Relaxed structures from a DFT study of an O vacancy near the interface of amorphous HfO2 on amorphous InGa3Zn2O8

They can include metastable forms and reference structures, such as a clean host or a free molecule. Learned potentials proposed many of the starting structures, and made any amorphous part.

A periodic cell (Ga60Hf80In20O319Zn40, charge +1, net moment 1 μB), relaxed in HSE06:
519
Lattice="11 11 0 -11 11 0 0 0 25.96" pbc="T T T"
O -4.755 8.408 0.011
O 6.253 8.4 0.008
Ga 0.852 4.849 0.157
Ga 0.851 15.853 0.163
O 0.623 1.342 0.401
O 0.624 12.342 0.393
Ga -9.218 9.379 0.568
Ga 1.791 9.363 0.558
O 4.495 5.749 0.731
O -6.722 10.992 0.666
O 4.303 10.986 0.671
O 4.493 16.753 0.733
O 0.473 8.097 0.844
O -0.74 5.848 0.93
O -7.587 8.465 0.907
O 3.426 8.46 0.906
O -0.734 16.858 0.932
O 0.437 19.137 0.87
Zn -6.245 12.893 0.986
Zn 4.759 12.893 0.983
In -1.252 2.428 1.105
In -1.254 13.441 1.101
O -3.292 9.963 1.289
O 7.703 9.962 1.293
O 1.808 5.503 1.65
O 1.809 16.524 1.648
O -3.831 5.849 1.697
Zn -3.713 11.848 1.687
Zn 7.285 11.838 1.712
O -3.834 16.845 1.703
Zn -3.939 7.968 1.769
Zn 7.056 7.964 1.772
In -1.225 9.802 1.818
In 9.771 9.791 1.828
O 1.032 10.372 1.95
O -9.954 10.389 1.973
Ga -6.518 9.775 2.091
Ga 4.491 9.769 2.096
Ga -9.601 12.29 2.148
Ga 1.395 12.29 2.137
O -4.794 13.62 2.14
O 6.201 13.623 2.141
Zn -5.317 15.576 2.068
Zn 5.677 15.587 2.056
O -7.857 13.028 2.192
O 3.143 13.028 2.179
Ga 0.499 6.768 2.251
O -2.003 7.778 2.344
Ga 0.496 17.781 2.256
O 0.581 3.011 2.414
In 3.453 6.76 2.432
O 0.586 14.03 2.389
In 3.45 17.769 2.439
O -2.02 18.774 2.359
O -2.088 3.735 2.545
Ga -2.114 5.626 2.516
O 9.33 11.848 2.486
O -1.662 11.857 2.467
Ga -2.12 16.63 2.531
O -2.09 14.738 2.55
Zn 2.591 3.844 2.699
Zn 2.598 14.847 2.686
O -5.798 8.078 2.854
O 5.207 8.072 2.858
O -5.229 11.047 2.972
O 5.769 11.045 3.017
O 1.716 7.837 3.135
O 1.713 18.851 3.14
O 4.2 4.91 3.365
O 4.204 15.913 3.365
O -0.417 5.794 3.539
O -7.66 10.173 3.487
O 3.329 10.164 3.471
O -0.416 16.802 3.541
Zn -3.455 13.886 3.6
Zn 7.531 13.913 3.584
Ga 1.5 9.644 3.718
Ga -9.49 9.651 3.738
Zn -6.936 12.016 3.697
Zn 4.035 12.009 3.691
Ga 0.127 4.064 3.888
Ga 0.133 15.07 3.873
O -0.72 9.632 3.966
O -0.719 20.622 3.974
O -9.851 11.744 4.122
O 1.158 11.756 4.076
O -2.819 6.046 4.29
O -2.815 17.047 4.306
In -1.964 7.954 4.487
Ga -4.261 10.639 4.455
Ga 6.708 10.63 4.517
In -0.927 11.779 4.493
In 10.059 11.763 4.512
In -1.977 18.96 4.501
O 1.863 4.271 4.578
O 1.87 15.27 4.558
Ga -5.574 7.868 4.702
Ga 5.418 7.853 4.707
O -3.922 8.875 4.682
O 7.066 8.868 4.712
O 3.477 6.901 4.884
O -2.983 11.945 4.94
O 3.464 17.909 4.878
O -0.782 2.949 5.04
O 8.004 11.92 4.983
O -0.768 13.954 5.023
Ga 3.434 5.052 5.149
O -4.399 14.565 5.084
O 6.623 14.558 5.103
Ga 3.422 16.067 5.145
O 3.689 12.943 5.278
O -7.308 12.983 5.262
Ga -3.784 5.198 5.549
O 1.587 9.286 5.569
Ga -3.784 16.186 5.555
O 1.603 20.295 5.594
O -5.111 6.433 5.713
O 5.898 6.429 5.732
O -5.147 11.234 5.956
In -9.076 12.272 6.003
In 1.889 12.26 6
Ga 2.747 8.03 6.116
O 5.87 11.2 6.07
Zn 5.044 13.943 6.134
Ga 2.76 19.026 6.131
Zn -5.928 13.917 6.163
O -6.432 8.692 6.335
O 4.553 8.702 6.341
O -1.268 7.886 6.443
O -1.298 18.904 6.473
O -0.214 11.32 6.553
O 10.669 11.258 6.591
Zn 0.001 9.321 6.68
Ga -3.573 12.087 6.749
Zn 0.021 20.296 6.705
Ga -0.584 3.38 6.801
O 4.045 4.527 6.826
Ga 7.418 12.151 6.765
Ga -0.565 14.386 6.785
O 4.036 15.546 6.824
Ga -6.264 10.378 7.099
Ga 4.702 10.373 7.197
O -2.998 16.127 7.247
O -0.397 16.139 7.244
O 0.984 2.556 7.333
O -0.475 5.109 7.327
O -3.056 5.197 7.27
O 1.038 13.636 7.312
Zn -5.326 7.251 7.403
Zn 5.639 7.269 7.401
O -7.975 11.022 7.374
O 2.964 11.001 7.37
O -1.977 2.311 7.567
Ga -1.887 6.625 7.624
O -4.686 13.311 7.568
O -1.912 13.328 7.577
O 6.288 13.371 7.563
Ga -1.788 17.517 7.575
O 2.042 7.425 7.7
O 2.058 18.415 7.713
O -2.708 10.76 7.779
O 8.129 10.797 7.944
O 7.436 7.553 8.21
O -3.588 7.653 8.225
Ga -1.105 11.648 8.184
Ga 9.84 11.655 8.206
Zn 0.923 5.893 8.264
Zn 0.97 16.863 8.282
O -5.226 10.398 8.596
In -3.327 3.647 8.687
Ga 4.191 4.663 8.75
O 0.407 9.797 8.663
In -3.32 14.59 8.681
O 0.452 20.758 8.674
Ga 4.176 15.717 8.752
O -6.445 6.692 8.878
O 4.548 6.675 8.88
Ga 7.719 9.238 8.852
Ga -3.558 9.419 8.85
Ga 2.189 10.345 8.902
Ga -8.786 10.362 8.894
Zn 1.766 2.65 9.018
Zn 1.734 13.654 9.024
O -7.248 13.872 9.144
O -0.793 6.901 9.213
Zn -5.533 12.533 9.178
Zn 5.38 12.764 9.153
O 3.728 13.924 9.16
O -0.763 17.849 9.208
Ga 2.852 7.392 9.425
Ga 2.875 18.408 9.442
O 3.504 9.191 9.54
O -5.008 15.634 9.515
O 5.98 15.655 9.534
O 2.377 5.467 9.581
O -7.541 9.197 9.581
O 2.405 16.46 9.599
Ga -0.278 8.686 10.008
O -9.06 11.788 9.973
O 1.929 11.777 9.979
O -1.11 11.99 10.018
O 9.86 11.971 10.027
Ga -0.172 19.633 10.026
In 6.318 6.62 10.143
O -2.057 9.322 10.12
O -3.834 13.062 10.105
O 7.113 13.112 10.112
In -4.689 6.648 10.195
O 9.06 9.246 10.155
O 6.443 8.99 10.267
O -2.134 4.164 10.441
O -2.158 15.177 10.446
O -4.578 8.836 10.475
O 4.763 11.648 10.534
O 1.375 7.859 10.59
O 1.396 18.78 10.631
Ga -1.442 5.87 10.678
Ga -6.135 9.892 10.68
Ga 4.834 9.859 10.731
Ga -1.456 16.871 10.686
O 1.118 3.163 10.753
O -6.183 11.709 10.765
O 1.121 14.157 10.764
Ga -2.695 11.941 11.011
Ga 8.255 11.976 10.995
Zn -10.536 11.435 11.117
Zn 0.447 11.427 11.12
O -2.883 17.895 11.115
O -2.859 6.853 11.156
In -7.688 13.009 11.203
In 3.293 12.978 11.195
Ga 1.846 4.818 11.394
Ga 1.852 15.807 11.414
Zn -3.734 14.474 11.588
Zn 7.288 14.522 11.603
O 3.541 4.04 11.679
O -0.021 5.338 11.689
Ga -3.049 8.814 11.67
Ga 7.954 8.834 11.661
O 3.531 14.99 11.718
O -0.03 16.325 11.698
O 5.124 6.704 11.844
O 0.078 9.582 11.841
O -5.918 6.659 11.873
O 0.154 20.586 11.856
In -0.691 3.142 12.05
In -0.695 14.141 12.063
O -3.31 10.693 12.205
O 7.664 10.688 12.159
O -6.47 9.369 12.389
O 4.634 9.409 12.439
Ga 4.736 5.082 12.51
Ga 1.143 8.03 12.486
O -2.603 13.1 12.498
O 8.377 13.097 12.497
Ga 4.722 16.045 12.54
Ga 1.173 19.022 12.519
O 0.017 1.285 12.809
O 2.115 6.322 12.811
O 0.025 12.273 12.813
O 2.12 17.295 12.835
O 2.883 11.938 12.922
O -8.152 11.964 12.93
O -4.775 15.134 12.97
O 6.228 15.118 12.991
Zn 5.747 8.015 13.229
Zn -5.299 8.05 13.19
O 1.28 3.717 13.335
O 7.64 8.247 13.338
O -0.39 7.411 13.417
O -3.392 8.24 13.353
O 1.269 14.693 13.352
O -0.383 18.404 13.414
Zn -0.595 10.403 13.47
Zn -0.564 21.408 13.465
Zn -7.524 10.229 13.633
Zn 3.477 10.198 13.662
O -1.29 4.2 13.807
O -1.295 15.207 13.816
Hf 0.258 5.521 13.872
Hf 0.263 16.51 13.883
O 2.137 8.624 14.028
Hf 1.588 1.941 14.106
Hf -3.568 11.791 14.097
Hf 7.43 11.796 14.096
Hf 1.597 12.91 14.111
O 2.138 19.605 14.068
O 4.309 5.264 14.352
O 4.306 16.232 14.385
Zn -2.073 7.467 14.527
Zn -2.039 18.486 14.539
Hf 3.182 6.931 14.713
O -2.051 10.676 14.728
O 8.954 10.68 14.699
O -5.247 13.029 14.71
O 5.752 13.015 14.72
Hf 3.198 17.915 14.73
O -6.062 7.931 14.972
O 4.931 7.938 14.97
O 0.563 10.792 15.048
Hf -5.271 15.019 15.046
O -10.442 10.787 15.062
Hf 5.741 15.006 15.062
O -4.859 10.615 15.271
O 6.147 10.608 15.273
O -2.503 13.126 15.334
O 8.488 13.12 15.332
O 1.667 5.686 15.362
O 1.669 16.673 15.376
O -7.685 10.585 15.529
O 3.309 10.576 15.546
O 3.058 13.436 15.497
O -7.949 13.455 15.495
O -3.667 5.042 15.603
O -0.917 5.936 15.612
O -3.678 16.048 15.599
O -0.916 16.943 15.62
O 0.423 2.184 15.759
Hf -1.859 4.08 15.814
O 0.437 13.179 15.761
Hf -1.868 15.086 15.814
Hf -1.035 11.846 16.106
Hf 9.962 11.839 16.101
Hf -6.382 11.99 16.111
Hf 4.618 11.979 16.124
O -3.029 18.909 16.141
O -3.032 7.891 16.153
Hf -9.408 9.447 16.162
Hf 1.572 9.455 16.177
Hf -4.825 8.85 16.436
Hf 6.174 8.855 16.447
O 2.719 7.689 16.596
O 2.726 18.673 16.609
O 0.004 8.096 16.709
O 0.01 19.102 16.712
O -5.594 14.939 17.031
O 5.415 14.94 17.045
O -0.038 4.108 17.057
Hf 0.679 6.186 17.082
O -0.043 15.104 17.056
Hf 0.681 17.19 17.087
Hf 1.838 2.983 17.155
Hf 1.841 13.983 17.153
O -0.865 10.373 17.49
O 10.106 10.375 17.494
O -5.503 7.17 17.555
O 5.493 7.174 17.553
O -5.05 12.196 17.613
O 5.956 12.197 17.619
O -2.548 4.265 17.723
Hf -1.858 8.486 17.743
O -2.556 15.261 17.723
Hf -1.859 19.484 17.746
Hf -4.146 5.604 17.819
Hf -4.152 16.601 17.815
O -1.46 1.829 17.873
O -6.044 9.689 17.931
O -3.499 9.689 17.898
O 4.944 9.7 17.925
O 7.489 9.675 17.914
O -8.835 10.084 17.895
O 2.152 10.088 17.906
O -1.463 12.821 17.879
O -7.498 12.865 17.881
O 3.507 12.866 17.886
O 2.176 4.825 18.006
O 2.174 15.822 18.013
Hf -7.306 8.064 18.448
Hf 3.689 8.068 18.444
O 1.061 1.768 18.555
O 1.064 12.775 18.558
O -2.753 6.837 18.682
O -2.757 17.832 18.675
Hf -5.725 13.823 18.807
Hf 5.28 13.825 18.813
Hf -0.935 3.64 18.908
O -0.242 5.755 18.914
Hf -0.936 14.636 18.907
O -0.244 16.751 18.915
O 1.664 7.506 18.988
O 1.664 18.503 18.994
Hf -4.594 10.923 19.213
Hf 6.409 10.927 19.222
Hf -0.927 11.405 19.25
Hf 10.075 11.414 19.246
Hf -8.325 11.491 19.315
Hf 2.677 11.498 19.321
O -4.911 15.736 19.431
O 6.099 15.737 19.439
O -0.862 8.43 19.545
O -0.864 19.42 19.547
O 3.836 6.431 19.663
O 3.838 17.426 19.666
O -4.089 13.082 19.802
O 6.916 13.082 19.807
Hf 1.779 5.616 19.921
Hf 1.778 16.613 19.925
O -6.374 11.927 19.982
O 4.629 11.928 19.988
O -7.733 9.406 20.093
O 3.267 9.408 20.092
O -2.639 10.795 20.11
O 8.365 10.797 20.111
O -10.224 10.773 20.166
O 0.779 10.78 20.175
O 0.739 3.889 20.322
O -2.129 4.517 20.283
O 0.733 14.887 20.325
O -2.132 15.513 20.279
O -1.115 2.069 20.445
Hf -1.541 6.5 20.45
O -1.116 13.064 20.445
O -6.811 14.434 20.434
O 4.193 14.435 20.439
Hf -1.543 17.495 20.448
Hf 0.967 8.766 20.511
Hf 0.964 19.761 20.512
O -4.863 9.745 20.923
O 6.138 9.746 20.927
O -8.634 12.587 21.131
O 2.369 12.592 21.133
Hf 4.728 5.318 21.185
Hf 4.729 16.32 21.188
O 0.407 6.787 21.268
O -2.943 7.685 21.326
Hf -3.421 14.271 21.277
Hf 7.58 14.276 21.28
O 0.404 17.783 21.272
O -2.946 18.683 21.321
Hf 0.567 2.276 21.527
Hf 0.565 13.272 21.527
O 2.654 5.596 21.745
O 2.655 16.595 21.748
Hf -2.906 9.629 21.8
Hf 8.097 9.627 21.8
Hf 4.372 9.05 21.87
Hf -6.629 9.05 21.869
O -0.736 9.469 21.929
O -0.735 20.462 21.932
O -4.377 4.917 21.991
O -5.722 7.183 22.008
O 5.278 7.181 22.007
Hf -6.793 13.004 22
Hf 4.209 13.005 22.005
O -4.378 15.915 21.984
O 2.279 8.438 22.141
O 2.276 19.438 22.141
O -1.878 5.727 22.501
O -6.761 10.965 22.531
O 4.237 10.965 22.533
O -4.784 13.153 22.51
O 6.217 13.157 22.513
O -1.88 16.726 22.497
O -2.307 2.8 22.908
O -2.31 13.801 22.908
O -6.774 14.966 22.898
O 4.226 14.967 22.901
Hf -3.781 17.688 22.948
Hf -3.781 6.691 22.951
O 0.483 3.454 23.126
Hf 1.625 6.771 23.071
O 0.479 14.454 23.124
Hf 1.624 17.771 23.073
O 0.421 0.929 23.235
O 0.427 11.928 23.236
O -3.865 8.733 23.457
O 7.142 8.729 23.458
O -2.339 10.744 23.485
O 8.659 10.747 23.482
Hf -0.347 10.148 23.734
Hf -0.349 21.148 23.735
Hf -1.328 4.342 23.831
Hf -1.331 15.344 23.831
O 0.339 8.211 23.974
O -6.755 8.925 24.016
O 4.253 8.925 24.015
O -7.837 12.709 24.021
O 3.167 12.71 24.028
O 0.346 19.214 23.986
O 3.085 6.355 24.408
Hf -3.908 13.224 24.407
Hf 7.096 13.223 24.41
O 3.084 17.356 24.41
O 0.29 5.79 24.494
O -5.232 5.975 24.467
O 5.772 5.97 24.465
O 0.289 16.792 24.495
Hf -7.076 10.863 24.564
Hf 3.929 10.861 24.566
Hf 1.267 2.162 24.675
O -4.921 11.323 24.707
O 6.082 11.325 24.701
Hf 1.269 13.168 24.673
O -2.575 17.699 24.748
Hf 4.127 4.486 24.775
O -2.58 6.709 24.75
Hf 4.127 15.488 24.776
O -2.983 3.982 24.988
O -9.082 10.323 24.978
O 1.93 10.313 24.976
O -2.985 14.98 24.989
Hf -3.515 9.936 25.126
Hf 7.485 9.936 25.127
Hf -0.821 7.361 25.384
Hf -6.394 7.462 25.356
Hf 4.612 7.458 25.354
O -5.588 14.019 25.407
O 5.415 14.023 25.408
Hf -0.823 18.362 25.386
O -0.34 3.491 25.524
O 2.316 3.818 25.461
O -1.403 9.425 25.491
O -0.34 14.497 25.522
O 2.316 14.823 25.465
O -1.414 20.424 25.485
Zn -3.785 5.519 25.788
Zn -3.785 16.518 25.793
O -2.789 12.353 25.895
O 8.207 12.353 25.907
